Relaxed structures from a DFT study of gaseous GaCl2(OH); name: dichloro(hydroxo)gallium

They can include metastable forms and fragments. An ion may have rearranged or come apart. Learned potentials proposed many of the starting structures.

The neutral form of GaCl2(OH) (2 Cl, 1 Ga, 1 H and 1 O atoms, singlet), relaxed in ωB97X-D3(BJ):
5
pbc="F F F"
Ga 0.172 0.085 -0.356
Cl -0.16 0.953 -2.246
Cl 2.061 -0.74 0.138
O -1.151 0.061 0.814
H -0.921 -0.359 1.648

The cation of GaCl2(OH) (2 Cl, 1 Ga, 1 H and 1 O atoms, charge +1, doublet), relaxed in ωB97X-D3(BJ):
5
pbc="F F F"
Ga 0.314 0.374 -0.496
Cl 0.058 1.589 -2.11
Cl 1.604 -0.859 0.647
O -0.793 -0.105 0.944
H -1.183 -0.998 1.015

The anion of GaCl2(OH) (2 Cl, 1 Ga, 1 H and 1 O atoms, charge -1, doublet), relaxed in ωB97X-D3(BJ):
5
pbc="F F F"
Ga -0.089 -0.483 -0.608
Cl -0.114 1.191 -2.135
Cl 2.007 -0.6 0.304
O -1.165 -0.002 0.821
H -0.638 -0.105 1.619
